Relaxed point defects in TaRu3 (Pm-3m)

Each is one defect in a periodic cell, named by the atoms that it adds and removes. Nearby atoms may have rearranged, and its site needn't be the most stable one. Unless it was free, the lattice is the bulk crystal's, which may come from another functional.

Nb in place of one Ta atom (NbRu36Ta11), relaxed in PBEsol:
48
Lattice="3.8543 7.7085 3.8543 3.8543 3.8543 -7.7085 -7.7085 3.8543 3.8543" pbc="T T T"
Ru 1.932 3.857 -5.78
Ru 0.006 5.784 -5.779
Ru 3.86 5.785 -5.779
Ta 0.005 3.857 -3.853
Ru -1.922 5.784 -3.853
Ru 1.933 5.783 -3.853
Nb -3.848 7.712 -3.852
Ta 0.006 7.711 -3.852
Ta 3.858 7.712 -3.851
Ru 1.933 9.639 -3.852
Ru 5.786 9.639 -3.853
Ru 0.005 1.93 -1.926
Ru -1.922 3.858 -1.926
Ru 1.931 3.857 -1.925
Ru -3.85 5.784 -1.925
Ru 0.004 5.785 -1.926
Ru -1.922 7.711 -1.925
Ru 1.932 7.712 -1.924
Ru 0.004 9.638 -1.926
Ru 3.861 9.639 -1.925
Ru -1.922 11.565 -1.925
Ru 1.932 11.566 -1.924
Ru -1.922 1.93 0.002
Ta -3.849 3.857 0.001
Ta 0.005 3.858 0.002
Ru -5.776 5.784 0.003
Ru -1.923 5.784 0.001
Ru 1.933 5.785 0.003
Ta -3.849 7.711 0.002
Ta 0.005 7.711 0.002
Ta 3.859 7.711 0.001
Ru -1.923 9.639 0
Ru 1.933 9.639 0.002
Ta 0.005 11.565 0.002
Ru -5.776 3.857 1.929
Ru -1.922 3.857 1.928
Ru -3.85 5.783 1.93
Ru 0.006 5.784 1.929
Ru -1.922 7.712 1.929
Ru 1.932 7.712 1.929
Ru -3.849 9.638 1.929
Ru 0.006 9.639 1.93
Ru -1.921 11.566 1.929
Ru -5.776 5.784 3.856
Ta -3.848 7.712 3.855
Ta 0.004 7.711 3.856
Ru -1.922 9.639 3.858
Ru -3.85 9.639 5.783
